Relaxed structures: Nb3Fe7CoAl

One point defect at a time was put into Nb3Fe7CoAl: Co-on-Fe antisite (next to 6 Fe); Nb vacancy (next to 12 Fe and 4 Nb). The perfect cell has 36 atoms. Its lattice was held, and the atoms relaxed.

A neutral Co-on-Fe antisite (next to 6 Fe) in Nb3Fe7CoAl (P3m1), 36-atom cell, spin-polarized, not the ground state, relaxed in r2SCAN:
{"group": "P31m", "cell": {"a": 8.4, "c": 7.861}, "sites": [["Al", "3c", 0, 0.6667, 0.8804], ["Co", "1a", 0, 0, 0.4397], ["Co", "1a", 0, 0, 0.9415], ["Co", "2b", "1/3", "2/3", 0.9415], ["Fe", "2b", "1/3", "2/3", 0.4402], ["Fe", "3c", 0, 0.1679, 0.6925], ["Fe", "3c", 0, 0.8308, 0.1901], ["Fe", "6d", 0.1636, 0.6667, 0.188], ["Fe", "6d", 0.1651, 0.4983, 0.6943], ["Nb", "3c", 0, 0.333, 0.9987], ["Nb", "3c", 0, 0.3342, 0.384], ["Nb", "3c", 0, 0.6656, 0.5039]]}

A neutral Co-on-Fe antisite (next to 6 Fe) in Nb3Fe7CoAl (P3m1), 36-atom cell, spin-polarized, not the ground state, relaxed in PBEsol:
{"group": "P31m", "cell": {"a": 8.094, "c": 7.757}, "sites": [["Al", "3c", 0, 0.334, 0.1178], ["Co", "1a", 0, 0, 0.0615], ["Co", "1a", 0, 0, 0.5642], ["Co", "2b", "1/3", "2/3", 0.0616], ["Fe", "2b", "1/3", "2/3", 0.5657], ["Fe", "3c", 0, 0.1693, 0.8103], ["Fe", "3c", 0, 0.831, 0.3078], ["Fe", "6d", 0.1636, 0.4976, 0.8093], ["Fe", "6d", 0.1643, 0.6664, 0.3087], ["Nb", "3c", 0, 0.3333, 0.4818], ["Nb", "3c", 0, 0.6673, 0.9982], ["Nb", "3c", 0, 0.6676, 0.6256]]}

A neutral Nb vacancy (next to 12 Fe and 4 Nb) in Nb3Fe7CoAl (P3m1), 36-atom cell, spin-polarized, not the ground state, relaxed in r2SCAN:
{"group": "P31m", "cell": {"a": 8.4, "c": 7.861}, "sites": [["Al", "3c", 0, 0.3305, 0.8803], ["Co", "3c", 0, 0.6639, 0.9421], ["Fe", "3c", 0, 0.4969, 0.1883], ["Fe", "3c", 0, 0.6677, 0.4399], ["Fe", "3c", 0, 0.8345, 0.6973], ["Fe", "6d", 0.1648, 0.3339, 0.1901], ["Fe", "6d", 0.1658, 0.6613, 0.6922], ["Nb", "1a", 0, 0, 0.013], ["Nb", "2b", "1/3", "2/3", 0.3829], ["Nb", "2b", "1/3", "2/3", 0.9962], ["Nb", "3c", 0, 0.3163, 0.5012]]}

A neutral Nb vacancy (next to 12 Fe and 4 Nb) in Nb3Fe7CoAl (P3m1), 36-atom cell, spin-polarized, not the ground state, relaxed in PBEsol:
{"group": "P31m", "cell": {"a": 8.094, "c": 7.757}, "sites": [["Al", "3c", 0, 0.6711, 0.122], ["Co", "3c", 0, 0.3345, 0.0608], ["Fe", "3c", 0, 0.164, 0.3047], ["Fe", "3c", 0, 0.3396, 0.5646], ["Fe", "3c", 0, 0.5036, 0.8105], ["Fe", "6d", 0.1647, 0.8307, 0.8078], ["Fe", "6d", 0.1659, 0.5043, 0.3105], ["Nb", "1a", 0, 0, 0.974], ["Nb", "2b", "1/3", "2/3", 0.0015], ["Nb", "2b", "1/3", "2/3", 0.6194], ["Nb", "3c", 0, 0.6932, 0.4915]]}
